Relaxed point defects in Cu2CdGeTe2S2 (Fmm2)

Each is one defect in a periodic cell, named by the atoms that it adds and removes. Nearby atoms may have rearranged, and its site needn't be the most stable one. Unless it was free, the lattice is the bulk crystal's, which may come from another functional.

Cd in place of one S atom (Cd7Cu12Ge6S11Te12, charge -4), loosely relaxed in r2SCAN+rVV10:
48
Lattice="-4.1017 8.2469 5.5784 -4.1017 8.2469 -5.5784 -8.2035 -8.2469 0" pbc="T T T"
Cu -6.13 6.116 -5.447
S -10.192 0.007 -4.563
S -6.296 8.185 -4.468
Cd -8.104 4.166 -3.416
Ge -12.292 3.794 -3.301
Ge -4.379 4.57 -3.313
Ge -8.35 -0.035 -3.19
Ge -8.158 8.229 -3.131
Cd -4.121 8.166 -3.002
Te -7.976 -2.063 -1.606
Te -7.952 1.992 -1.605
Te -4.078 2.442 -1.565
Te -12.267 5.976 -1.638
Te -8.115 6.235 -1.511
Te -8.189 10.213 -1.517
Te -12.236 2 -1.105
Te -3.835 6.294 -0.976
Cu -9.956 2.565 -0.321
Cu -10.45 10.104 -0.303
Cu -14.305 6.219 -0.104
Cu -10.273 6.211 -0.106
Cu -5.914 -2.049 -0.023
Cu -2.167 2.043 0.145
Cu -5.965 2.1 0.115
Cu -9.755 -2.26 0.166
Cu -6.136 6.304 0.161
Cu -6.236 10.312 0.199
Cd -10.672 0.143 0.574
S -10.198 12.11 0.707
S -6.095 -4.132 0.846
S -5.813 -0.018 1.019
S -6.498 4.135 1.01
S -10.63 8.216 0.975
S -6.433 12.462 0.979
S -10.136 4.251 1.076
S -2.148 4.083 1.194
S -6.42 8.29 1.25
Cd -8.371 -0.432 1.816
Cd -12.494 3.988 2.272
Ge -8.294 4.067 2.434
Cd -4.341 4.237 2.402
Ge -4.381 8.356 2.362
Cd -8.631 8.455 2.519
Te -8.307 1.83 3.699
Te -8.053 6.112 3.963
Te -4.158 6.394 4.114
Te -12.431 2.002 4.204
Cu -10.174 2.031 5.437

Cd in place of one S atom (Cd7Cu12Ge6S11Te12, charge +1, atomic moments summing to 0.7 μB), loosely relaxed in r2SCAN+rVV10:
48
Lattice="-4.1017 8.2469 5.5784 -4.1017 8.2469 -5.5784 -8.2035 -8.2469 0" pbc="T T T"
Cu -6.174 6.168 -5.54
S -5.947 4.125 -4.553
S -6.331 8.2 -4.499
Cd -8.234 4.174 -3.334
Ge -8.332 0.027 -3.193
Cd -4.109 8.263 -3.213
Ge -12.288 4.122 -3.125
Ge -4.129 4.13 -3.142
Ge -8.161 8.251 -3.114
Te -8.016 2.012 -1.551
Te -12.395 6.149 -1.559
Te -8.101 -1.935 -1.506
Te -4.063 2.162 -1.498
Te -8.266 6.266 -1.512
Te -8.217 10.231 -1.492
Te -12.306 2.155 -1.396
Te -4.158 6.099 -1.429
Cu -10.165 -2.636 -0.325
Cu -10.083 2.574 -0.334
Cu -14.482 6.179 -0.058
Cu -2.036 1.968 0.027
Cu -10.366 6.247 -0.028
Cu -6.252 6.22 0.048
Cu -10.308 10.336 0.011
Cu -6.08 -2.104 0.082
Cu -6.036 2.085 0.105
Cu -6.205 10.309 0.083
Cd -10.243 -0.005 0.51
S -6.406 -4.174 1.009
S -5.816 -0.019 1.01
S -6.445 4.132 1.019
S -14.253 8.217 0.989
S -10.601 8.285 1.011
S -6.423 12.409 1.03
S -10.054 -4.298 1.127
S -10.125 4.247 1.095
S -6.182 8.247 1.075
Cd -8.078 0.053 2.223
Ge -4.188 8.217 2.229
Cd -4.197 4.123 2.335
Cd -8.415 8.253 2.331
Cd -12.415 4.096 2.359
Ge -8.247 4.132 2.44
Te -12.366 1.893 3.995
Te -4.201 6.309 4.001
Te -8.265 2.148 4.066
Te -8.193 6.099 4.081
Cu -10.357 2.025 5.534

Cd in place of one Te atom (Cd7Cu12Ge6S12Te11, charge +2), loosely relaxed in r2SCAN+rVV10:
48
Lattice="-4.1017 8.2469 5.5784 -4.1017 8.2469 -5.5784 -8.2035 -8.2469 0" pbc="T T T"
Cu -6.142 6.193 -5.568
Cd -4.097 8.231 -3.468
Cd -8.224 4.19 -3.348
Ge -8.219 0.023 -3.184
Ge -12.31 3.889 -3.227
Ge -4.133 4.191 -3.154
Ge -8.197 8.264 -3.168
Te -8.351 2.025 -1.569
Te -12.291 5.911 -1.568
Te -8.179 -1.916 -1.505
Te -4.199 2.216 -1.507
Te -4.096 6.216 -1.513
Te -8.241 6.296 -1.532
Te -7.987 10.264 -1.535
Cd -12.326 1.97 -1.237
Cu -2.102 2.094 -0.067
Cu -14.326 6.205 -0.073
Cu -10.243 -2.05 -0.01
Cu -6.121 -2.041 0.01
Cu -6.291 2.071 -0.006
Cu -10.3 6.18 -0.01
Cu -6.187 6.189 -0.039
Cu -10.096 10.318 -0.043
Cu -10.092 2.004 0.299
Cu -6.277 10.286 0.367
S -6.368 -4.13 0.95
S -10.037 -4.121 0.962
S -10.523 -0.034 1.05
S -5.931 0.015 1.018
S -2.286 0.043 0.981
S -6.369 4.141 1.004
S -14.133 8.258 0.964
S -10.5 8.265 0.984
S -10.031 12.369 1.002
S -10.028 4.132 1.062
S -5.959 8.203 1.06
S -6.353 12.425 1.054
Cd -4.083 4.145 2.234
Cd -8.195 -0.107 2.314
Cd -8.288 8.286 2.325
Ge -8.162 4.122 2.426
Cd -12.296 4.153 2.354
Ge -4.142 8.254 2.479
Te -8.07 2.11 4.028
Te -12.266 1.977 4.097
Te -8.18 6.102 4.066
Te -4.109 6.262 4.058
Cu -10.125 2.093 5.519

Cd in place of one Te atom (Cd7Cu12Ge6S12Te11, charge -2), loosely relaxed in r2SCAN+rVV10:
48
Lattice="-4.1017 8.2469 5.5784 -4.1017 8.2469 -5.5784 -8.2035 -8.2469 0" pbc="T T T"
Cu -6.103 6.209 -5.382
S -10.129 0.075 -4.466
S -6.317 8.285 -4.426
Ge -12.2 3.769 -3.374
Cd -8.277 4.181 -3.314
Ge -8.231 0.009 -3.208
Ge -4.183 4.167 -3.145
Ge -8.211 8.264 -3.133
Cd -12.412 0.682 -2.923
Te -12.442 5.93 -1.699
Te -4.049 6.316 -1.747
Te -4.097 2.136 -1.574
Te -8.153 -1.944 -1.527
Te -8.208 2.003 -1.531
Te -8.183 6.27 -1.461
Te -8.108 10.266 -1.499
Cd -12.243 2.399 -0.824
Cu -10.398 6.06 -0.203
Cu -10.297 -2.15 -0.142
Cu -6.044 -1.944 -0.105
Cu -5.981 6.136 -0.102
Cu -2.06 2.005 -0.028
Cu -6.118 2.104 0.003
Cu -10.237 10.223 -0.032
Cu -14.328 6.272 0.061
Cu -9.944 1.749 0.301
Cu -6.317 10.203 0.3
S -10.623 3.866 0.635
S -6.253 -4.024 0.821
S -10.036 -4.153 0.891
S -10.52 8.126 0.944
S -5.926 0.041 1.046
S -6.119 4.154 1.011
S -10.099 12.286 1.034
S -6.455 12.362 1.02
S -10.504 -0.215 1.087
S -5.958 8.138 1.078
Ge -8.268 4.307 2.162
Cd -12.444 4.119 2.346
Cd -3.964 4.184 2.289
Cd -8.311 8.189 2.303
Cd -8.183 -0.015 2.397
Ge -4.139 8.196 2.477
Te -8.109 2.251 3.942
Te -12.256 1.958 4.089
Te -8.018 6.15 4.11
Te -4.1 6.252 4.154
Cu -10.113 2.085 5.522

Cd in place of one Te atom (Cd7Cu12Ge6S12Te11, charge -4), loosely relaxed in r2SCAN+rVV10:
48
Lattice="-4.1017 8.2469 5.5784 -4.1017 8.2469 -5.5784 -8.2035 -8.2469 0" pbc="T T T"
Cu -10.155 2.161 -5.561
Cu -5.958 6.294 -5.332
S -10.079 0.09 -4.474
S -5.983 4.087 -4.511
S -5.767 8.396 -4.452
Ge -8.16 8.048 -3.578
Cd -8.299 4.235 -3.294
Ge -8.191 0.018 -3.206
Ge -12.167 3.965 -3.154
Ge -4.188 4.159 -3.094
Cd -12.147 0.524 -2.819
Te -8.151 -1.984 -1.597
Te -8.302 2.022 -1.576
Te -12.425 6.172 -1.605
Te -4.027 6.213 -1.574
Te -8.125 10.023 -1.603
Te -4.098 2.193 -1.407
Te -8.207 6.257 -1.429
Cd -12.271 2.409 -0.891
Cu -10.198 -2.185 -0.066
Cu -10.372 6.168 -0.134
Cu -6.121 -1.826 -0.015
Cu -1.926 2.074 -0.046
Cu -6.268 2.176 0.01
Cu -6.068 6.143 -0.042
Cu -14.361 6.292 0.049
Cu -10.166 10.274 -0.049
Cu -6.384 10.193 0.209
Cu -9.998 1.777 0.325
S -10.628 3.904 0.575
S -6.338 -3.948 0.889
S -9.951 -4.149 1.028
S -6.415 0.143 1.048
S -10.445 8.2 0.998
S -6.515 12.352 1.003
S -10.589 -0.21 1.054
S -6.153 4.175 1.114
S -6.044 8.145 1.099
Cd -12.47 4.119 2.228
Ge -8.272 4.454 2.243
Cd -3.949 3.999 2.366
Cd -8.295 8.267 2.437
Cd -8.445 0.213 2.461
Ge -4.204 8.186 2.466
Te -12.187 1.991 3.993
Te -8.14 2.416 4.063
Te -4.078 6.213 4.072
Te -8.011 6.265 4.3

Cd in place of one Cu atom (Cd7Cu11Ge6S12Te12, charge +1), loosely relaxed in r2SCAN+rVV10:
48
Lattice="-4.1017 8.2469 5.5784 -4.1017 8.2469 -5.5784 -8.2035 -8.2469 0" pbc="T T T"
Cu -6.147 6.175 -5.556
S -10.068 -0.159 -4.425
S -10.446 4.273 -4.426
Cd -8.117 4.162 -3.21
Cd -4.197 8.223 -3.207
Ge -8.175 -0.015 -3.11
Ge -12.344 4.147 -3.116
Ge -4.092 4.12 -3.147
Ge -8.219 8.26 -3.148
Te -8.176 -1.988 -1.483
Te -8.217 1.976 -1.506
Te -12.304 2.159 -1.511
Te -4.173 2.153 -1.509
Te -12.316 6.129 -1.491
Te -4.077 6.07 -1.484
Te -8.213 6.316 -1.486
Te -8.147 10.235 -1.517
Cu -10.233 -2.077 0.03
Cu -6.122 -2.015 0.001
Cu -10.273 2.046 -0.002
Cu -6.2 2.086 0.047
Cu -14.375 6.13 -0.001
Cu -10.268 6.176 0.02
Cu -6.153 6.184 -0.014
Cu -6.135 10.274 0.031
Cu -2.168 2.059 0.064
Cu -10.162 10.282 0.071
S -10.033 -4.141 1.025
S -10.487 -0.005 1.001
S -5.923 0.02 1.014
S -2.289 -0.013 1.03
S -10.035 4.099 0.993
S -6.382 4.153 1.011
S -10.485 8.232 1.029
S -5.934 8.213 1.011
S -6.39 12.337 1.011
S -10.018 12.358 1.028
Cd -8.219 -0.069 2.213
Cd -12.304 4.214 2.211
Cd -4.12 4.134 2.288
Cd -8.2 8.256 2.295
Ge -8.211 4.176 2.384
Ge -4.11 8.205 2.386
Te -12.52 2.007 3.936
Te -7.984 2.131 3.935
Te -8.178 6.102 4.069
Te -4.107 6.283 4.068
Cd -10.251 2.056 5.456

Cd in place of one Ge atom (Cd7Cu12Ge5S12Te12, charge -2), loosely relaxed in r2SCAN+rVV10:
48
Lattice="-4.1017 8.2469 5.5784 -4.1017 8.2469 -5.5784 -8.2035 -8.2469 0" pbc="T T T"
Cu -10.245 2.073 -5.514
Cu -6.164 6.146 -5.484
Cd -8.212 4.152 -3.341
Cd -4.113 8.249 -3.307
Ge -8.203 0.003 -3.166
Ge -8.232 8.258 -3.157
Ge -12.331 4.148 -3.132
Ge -4.08 4.109 -3.129
Te -8.148 -1.998 -1.596
Te -8.136 2.012 -1.585
Te -8.22 6.264 -1.562
Te -8.224 10.26 -1.582
Te -12.309 2.147 -1.506
Te -4.086 2.153 -1.467
Te -12.279 6.103 -1.46
Te -4.077 6.111 -1.499
Cu -10.197 2.069 -0.083
Cu -10.177 -2.079 -0.049
Cu -6.149 -2.054 -0.011
Cu -6.15 2.068 0.024
Cu -10.217 6.164 0.042
Cu -6.177 6.163 -0.029
Cu -10.244 10.28 -0.009
Cu -6.203 10.307 -0.028
Cu -2.063 2.091 0.09
Cu -14.343 6.141 0.053
S -10.227 0.003 0.872
S -6.172 8.23 0.91
S -5.948 -0.008 1.015
S -2.306 -0.009 1.042
S -10.022 4.086 1.017
S -6.39 4.127 1.024
S -14.128 8.228 1.024
S -10.473 8.237 1.023
S -10.078 -4.078 1.083
S -6.392 -4.08 1.054
S -10.02 12.299 1.065
S -6.342 12.318 1.071
Cd -12.293 0.019 2.321
Cd -8.203 -0.007 2.304
Cd -12.278 4.01 2.346
Cd -8.226 8.264 2.308
Ge -8.212 4.123 2.431
Cd -4.149 4.257 2.363
Te -8.21 2.156 4.09
Te -8.172 6.095 4.086
Te -12.307 2.038 4.209
Te -4.109 6.244 4.212

Ge in place of one S atom (Cd6Cu12Ge7S11Te12, charge -2), loosely relaxed in r2SCAN+rVV10:
48
Lattice="-4.1017 8.2469 5.5784 -4.1017 8.2469 -5.5784 -8.2035 -8.2469 0" pbc="T T T"
Cu -6.136 6.082 -5.523
S -10.094 -0.04 -4.541
S -10.491 4.057 -4.549
S -6.29 8.152 -4.516
Cd -8.216 4.113 -3.34
Ge -8.248 -0.01 -3.164
Ge -4.313 4.519 -3.177
Ge -8.156 8.208 -3.154
Ge -12.338 4.115 -3.118
Cd -4.094 8.217 -3.136
Te -8.013 -2.056 -1.619
Te -8.194 10.209 -1.555
Te -8.106 1.975 -1.524
Te -12.326 2.201 -1.459
Te -4.081 2.404 -1.468
Te -12.186 6.115 -1.48
Te -8.057 6.237 -1.508
Te -3.732 6.468 -0.995
Cu -10.374 10.194 -0.21
Cu -10.198 2.249 -0.132
Cu -2.048 1.967 0.043
Cu -14.306 6.176 -0.04
Cu -10.122 6.24 0.019
Cu -6.049 -2.134 0.079
Cu -6.072 2.061 0.089
Cu -6.042 6.29 0.113
Cu -6.211 10.324 0.067
Cu -9.716 -2.06 0.267
Ge -10.66 0.103 0.702
S -10.189 12.172 0.88
S -10.033 -4.185 1.048
S -5.866 -0.051 1.039
S -10.076 4.183 1.025
S -6.425 4.15 1.023
S -10.515 8.262 1.022
S -6.448 12.412 1.024
S -6.23 8.312 1.195
Cd -8.372 -0.308 1.962
Cd -12.428 4.001 2.24
Cd -4.133 4.146 2.274
Ge -8.253 4.091 2.414
Ge -4.24 8.213 2.371
Cd -8.43 8.407 2.54
Te -8.284 1.948 3.824
Te -12.329 1.927 4.086
Te -8.155 6.064 4.064
Te -4.116 6.257 4.088
Cu -10.208 2.011 5.53

Ge in place of one Te atom (Cd6Cu12Ge7S12Te11, charge -2), relaxed in r2SCAN+rVV10:
48
Lattice="-4.1017 8.2469 5.5784 -4.1017 8.2469 -5.5784 -8.2035 -8.2469 0" pbc="T T T"
Cu -10.232 2.062 -5.548
Cu -6.116 6.187 -5.509
S -10.032 -0.016 -4.536
S -10.521 4.116 -4.519
S -5.978 4.091 -4.533
S -6.338 8.246 -4.511
Cd -8.281 4.095 -3.292
Ge -8.193 -0.038 -3.189
Ge -8.204 8.244 -3.177
Cd -12.263 0.363 -3.054
Ge -4.128 4.186 -3.144
Ge -12.313 3.926 -2.956
Te -8.207 -2.05 -1.576
Te -12.297 6.144 -1.57
Te -8.137 1.925 -1.53
Te -4.047 2.203 -1.496
Te -4.082 6.18 -1.543
Te -8.203 6.264 -1.522
Te -8.204 10.215 -1.523
Ge -12.316 2.212 -1.302
Cu -10.298 2.005 -0.177
Cu -6.083 10.321 -0.093
Cu -10.25 -2.115 0.012
Cu -6.189 -2.089 0.005
Cu -6.106 2.072 0.023
Cu -1.991 2.061 0.037
Cu -10.283 6.132 -0.014
Cu -14.32 6.18 0.001
Cu -6.133 6.182 -0.017
Cu -10.266 10.284 -0.004
S -10.059 4.009 0.892
S -10.482 -0.023 0.986
S -5.951 -0.014 1.021
S -6.36 4.141 1.032
S -10.442 8.215 1.015
S -5.966 8.237 1.03
S -6.444 12.344 0.974
S -10.005 -4.144 1.074
Cd -12.329 4.066 2.135
Cd -8.238 0.044 2.293
Cd -4.072 4.129 2.272
Cd -8.21 8.284 2.346
Ge -8.26 4.204 2.387
Ge -4.11 8.24 2.395
Te -12.265 1.986 4.033
Te -8.205 2.204 4.033
Te -8.171 6.145 4.132
Te -4.089 6.278 4.069

Ge in place of one Te atom (Cd6Cu12Ge7S12Te11, charge -1, atomic moments summing to 0.6 μB), relaxed in r2SCAN+rVV10:
48
Lattice="-4.1017 8.2469 5.5784 -4.1017 8.2469 -5.5784 -8.2035 -8.2469 0" pbc="T T T"
Cu -10.211 2.071 -5.561
Cu -6.131 6.166 -5.535
S -10.041 -0.005 -4.541
S -10.497 4.119 -4.527
Cd -8.244 4.133 -3.298
Ge -8.213 -0.001 -3.181
Ge -4.116 4.138 -3.159
Ge -8.21 8.25 -3.187
Cd -12.335 0.269 -3.145
Ge -12.304 3.944 -3.014
Te -12.29 6.101 -1.559
Te -4.073 6.139 -1.574
Te -8.212 -1.986 -1.541
Te -8.303 1.975 -1.514
Te -4.117 2.169 -1.511
Te -8.198 6.287 -1.514
Te -8.073 10.234 -1.534
Ge -12.308 2.137 -1.413
Cu -10.174 10.285 -0.052
Cu -10.271 -2.096 0.012
Cu -6.183 -2.083 0.005
Cu -10.412 2.054 -0.01
Cu -6.217 2.071 -0.025
Cu -2.049 2.065 0.008
Cu -14.314 6.196 0.001
Cu -10.275 6.17 -0.004
Cu -6.11 6.18 -0.031
Cu -6.012 10.301 0.019
S -10.497 -0.015 1.019
S -5.953 -0.004 1.002
S -2.28 -0.012 1.017
S -10.029 4.09 0.99
S -6.358 4.136 1.015
S -5.933 8.223 1.033
S -10.455 8.251 1.018
S -10.053 12.323 1.027
S -6.386 12.365 1.001
S -10.003 -4.136 1.05
Cd -12.308 4.103 2.241
Cd -8.222 -0.001 2.289
Cd -4.071 4.151 2.257
Cd -8.208 8.258 2.312
Ge -8.204 4.152 2.412
Ge -4.107 8.24 2.435
Te -8.161 2.161 4.047
Te -12.275 1.981 4.067
Te -8.184 6.111 4.093
Te -4.087 6.273 4.083

Ge in place of one Cu atom (Cd6Cu11Ge7S12Te12, charge +3), loosely relaxed in r2SCAN+rVV10:
48
Lattice="-4.1017 8.2469 5.5784 -4.1017 8.2469 -5.5784 -8.2035 -8.2469 0" pbc="T T T"
Cu -6.138 6.174 -5.53
S -10.056 -0.003 -4.531
S -10.411 4.11 -4.515
Cd -4.227 8.188 -3.259
Cd -8.064 4.179 -3.226
Ge -8.121 0.048 -3.106
Ge -12.376 4.088 -3.123
Ge -4.048 4.139 -3.139
Ge -8.264 8.234 -3.136
Te -8.213 -1.939 -1.495
Te -8.196 2.017 -1.492
Te -12.333 2.107 -1.523
Te -4.113 2.131 -1.524
Te -12.261 6.065 -1.499
Te -4.064 6.084 -1.48
Te -8.214 6.299 -1.472
Te -8.222 10.261 -1.538
Cu -6.122 -2.121 -0.051
Cu -10.24 -2.02 0.049
Cu -6.162 2.005 0.035
Cu -10.288 2.064 -0.032
Cu -14.362 6.219 -0.028
Cu -6.149 6.161 0.003
Cu -6.188 10.296 -0.002
Cu -10.243 6.15 0.054
Cu -10.158 10.285 0.141
Cu -2.194 2.07 0.168
S -10.045 -4.098 1.026
S -5.966 -0.073 1.02
S -10.467 0.045 1.034
S -2.348 -0.026 1.039
S -10.057 4.073 1.025
S -6.398 4.098 0.994
S -10.458 8.218 1.032
S -5.919 8.23 0.985
S -9.965 12.371 1.042
S -6.368 12.384 0.986
Cd -12.316 4.254 2.227
Cd -8.226 -0.094 2.267
Cd -4.142 4.182 2.275
Cd -8.17 8.233 2.278
Ge -8.217 4.192 2.372
Ge -4.11 8.213 2.376
Te -12.568 2.023 4.025
Te -7.99 2.151 4.046
Te -8.15 6.102 4.067
Te -4.114 6.306 4.075
Ge -10.275 2.055 5.364

Ge in place of one Cu atom (Cd6Cu11Ge7S12Te12, charge +1), loosely relaxed in r2SCAN+rVV10:
48
Lattice="-4.1017 8.2469 5.5784 -4.1017 8.2469 -5.5784 -8.2035 -8.2469 0" pbc="T T T"
Cu -6.162 6.163 -5.491
Ge -10.2 2.07 -5.258
S -5.912 4.094 -4.525
Cd -8.224 4.186 -3.285
Cd -4.136 8.177 -3.313
Ge -8.237 -0.072 -3.189
Ge -12.305 4.208 -3.194
Ge -4.081 4.088 -3.137
Ge -8.251 8.281 -3.143
Te -8.215 1.972 -1.601
Te -12.299 2.152 -1.636
Te -8.213 -1.972 -1.507
Te -4.073 2.142 -1.482
Te -12.297 6.094 -1.494
Te -4.097 6.077 -1.513
Te -8.186 6.307 -1.503
Te -8.181 10.247 -1.505
Cu -6.168 -1.703 -0.082
Cu -10.281 2.039 -0.087
Cu -6.174 2.189 -0.051
Cu -14.353 5.841 -0.064
Cu -10.272 -2.069 0.003
Cu -10.236 6.166 -0.005
Cu -6.137 6.212 0.027
Cu -6.117 10.183 -0.035
Cu -2.034 2.065 0.066
Cu -10.203 10.281 0.058
S -10.051 -4.113 1.027
S -6.382 -3.68 1.014
S -10.461 0.008 0.989
S -2.324 -0.003 1.032
S -10.075 4.076 0.972
S -6.436 4.169 1.029
S -14.158 7.819 1.015
S -10.49 8.213 1.015
S -5.994 0.195 1.074
S -5.894 8.214 1.073
S -6.337 12.174 1.082
Cd -8.257 -0.036 2.306
Cd -4.147 4.121 2.272
Cd -12.274 4.153 2.3
Cd -8.224 8.269 2.287
Ge -12.244 -0.055 2.431
Ge -8.284 4.182 2.403
Te -12.276 1.968 4.1
Te -8.144 2.172 4.074
Te -8.184 6.138 4.084
Te -4.121 6.233 4.096
